Relaxed structures: amorphous Hf79La14Si7 oxide

A learned potential made each cell by melting and quenching, and DFT then relaxed it at 0 K.

A cell of the glass, with its volume free (Hf27La6O67Si2), relaxed in r2SCAN+rVV10:
102
Lattice="11.1519 0 0 0 11.1519 0 0 0 11.1519" pbc="T T T"
O 5.714 3.377 0.046
O 7.767 10.706 0.028
O 11.041 1.997 0.086
La 4.23 5.151 0.202
O 8.115 8.133 0.153
Hf 9.426 0.859 0.287
O 2.025 6.68 0.31
O 5.218 7.413 0.378
Hf 8.205 6.153 0.57
O 10.153 6.425 0.567
O 8.944 4.119 0.939
Hf 1.697 2.579 1.001
O 3.451 9.226 1.065
O 9.954 10.131 1.131
O 2.335 0.651 1.183
O 0.432 4.247 1.162
Hf 4.185 11.066 1.305
Hf 7.166 3.07 1.354
Hf 0.654 6.188 1.636
Hf 7.877 9.499 1.603
O 6.786 5.254 1.781
O 5.864 1.271 1.864
O 3.221 3.508 1.929
O 5.861 9.712 2.093
O 8.972 1.607 2.176
Hf 4.699 7.819 2.297
La 1.01 9.977 2.324
O 4.158 5.931 2.398
Hf 10.068 3.513 2.56
O 8.488 7.916 2.819
O 0.729 2.419 2.893
O 0.351 7.83 2.959
O 7.937 3.602 3.244
O 10.138 5.373 3.218
O 1.769 5.688 3.348
O 3.171 8.372 3.496
O 7.859 10.407 3.538
O 3.905 11.1 3.521
Hf 5.954 0.206 3.634
Hf 3.378 4.463 3.683
O 6.086 7.276 3.727
Hf 6.993 5.251 3.911
O 10.766 11.125 3.902
Hf 9.938 7.145 4.15
Hf 8.939 0.921 4.154
O 5.299 4.381 4.395
O 9.972 2.634 4.579
Hf 2.004 7.201 4.746
Hf 7.345 8.549 4.702
O 6.977 1.432 4.778
O 2.925 2.805 4.806
Hf 1.077 2.2 4.917
O 5.695 9.803 4.933
O 1.518 9.298 5.049
O 8.154 6.575 5.058
O 9.452 8.871 5.211
Hf 3.668 9.733 5.177
O 0.185 6.666 5.545
O 2.816 5.54 5.647
Hf 10.973 10.128 5.793
O 7.678 4.231 5.903
O 3.794 7.894 6.003
O 9.335 0.394 6.136
O 1.093 0.645 6.128
O 0.432 3.696 6.102
La 5.624 3.065 6.398
Hf 9.492 3.505 6.414
O 6.973 8.362 6.677
O 3.514 10.75 6.843
Hf 0.784 5.417 7.168
O 5.488 5.36 7.335
Hf 3.784 6.368 7.32
O 9.851 5.182 7.385
O 1.8 7.133 7.525
La 7.671 6.163 7.615
O 0.252 9.914 7.7
O 7.283 2.154 7.817
Hf 8.783 0.823 7.976
O 2.523 4.384 7.964
Hf 1.956 10.918 8.019
O 9.871 2.523 8.103
Si 7.073 9.14 8.105
O 7.141 10.741 8.144
O 4.402 2.64 8.487
O 1.958 1.664 8.622
O 8.511 8.508 8.618
Si 2.848 3.015 8.834
O 5.841 8.568 8.952
O 0.483 5.71 9.185
O 3.652 6.895 9.345
O 2.594 9.362 9.303
Hf 1.554 7.408 9.576
O 9.745 11.135 9.557
La 6.02 1.463 9.77
O 8.104 5.506 9.879
La 10.164 4.1 10.035
Hf 4.344 8.761 10.24
Hf 9.515 9.208 10.211
O 0.154 8.572 10.345
O 2.615 3.37 10.432
O 4.751 10.805 10.564
O 8.062 2.168 10.78

A cell of the glass, with its volume free (Hf27La4O66Si3), relaxed in r2SCAN+rVV10:
100
Lattice="10.9987 0 0 0 10.9987 0 0 0 10.9987" pbc="T T T"
O 8.803 4.455 0.134
O 10.125 2.099 0.21
O 6.192 2.895 0.416
O 3.922 5.568 0.493
Hf 0.465 7.625 0.594
Hf 7.926 7.778 0.733
Hf 10.808 4.024 0.768
O 1.052 5.625 0.839
O 5.824 0.128 0.862
Hf 3.916 10.358 0.971
Hf 8.084 2.719 1.101
Hf 5.732 4.823 1.089
La 10.089 10.853 1.073
O 2.543 0.765 1.24
O 2.904 8.63 1.293
O 1.62 3.321 1.712
O 6.645 6.521 1.7
O 9.675 7.183 1.803
O 0.366 9.208 1.83
O 7.43 9.112 2.145
Hf 2.629 5.332 2.209
O 8.258 1.096 2.309
Si 1.844 1.797 2.304
O 9.64 3.671 2.351
O 4.31 4.126 2.447
O 7.057 3.888 2.467
O 0.367 1.229 2.698
O 1.313 7.204 2.735
Hf 6.657 10.885 2.769
Si 2.64 8.222 2.873
O 4.735 9.891 2.88
O 3.724 7.035 3.238
Hf 10.365 8.239 3.409
O 9.718 10.121 3.394
O 5.336 1.268 3.622
O 2.829 1.812 3.608
La 6.2 7.619 3.936
O 2.431 9.457 3.926
Hf 8.421 4.101 3.989
Hf 4.918 3.177 4.095
O 2.151 4.856 4.147
Hf 3.695 0.094 4.3
Hf 10.123 0.79 4.385
O 9.974 5.287 4.733
O 8.695 8.12 4.726
O 6.821 10.171 4.658
O 9.379 2.566 4.82
O 5.05 5.373 4.763
O 6.726 3.359 4.967
O 7.564 5.751 4.969
O 0.826 1.173 5.34
O 0.128 7.749 5.268
La 0.47 3.669 5.544
Hf 3.261 5.604 5.692
O 3.795 3.282 5.775
O 4.101 0.412 6.145
Hf 9.073 6.577 6.072
O 2.721 7.538 6.144
O 9.596 10.819 6.114
Hf 7.926 9.615 6.175
Hf 6.246 4.843 6.388
O 6.622 7.949 6.371
Si 1.226 8.131 6.355
O 1.319 9.659 6.929
O 1.836 4.877 6.998
Hf 0.604 0.566 7.234
O 4.564 5.547 7.285
Hf 4.007 2.04 7.444
O 5.959 3.149 7.37
O 10.62 2.309 7.509
O 10.109 5.382 7.464
O 9.042 8.223 7.547
O 7.598 5.875 7.595
O 0.694 7.501 7.776
O 2.233 1.324 7.996
O 7.009 9.946 8.027
Hf 6.864 7.851 8.479
Hf 0.841 5.555 8.604
O 8.219 3.379 8.739
La 3.069 8.672 8.712
O 5.303 1.181 8.831
O 10.372 10.976 8.932
O 5.009 7.413 8.984
Hf 10.423 8.84 8.972
O 4.066 3.48 9.069
Hf 9.66 2.063 9.201
Hf 8.889 5.265 9.215
Hf 6.253 2.926 9.341
Hf 4.237 5.467 9.366
O 2.462 6.412 9.38
O 10.848 4.003 9.633
O 10.52 6.68 9.848
O 7.912 6.822 9.922
Hf 6.316 10.773 9.856
O 6.112 4.938 10
O 7.811 1.272 10.124
O 1.144 8.87 10.068
O 4.295 10.053 10.057
O 6.875 8.935 10.384
O 9.606 8.868 10.797
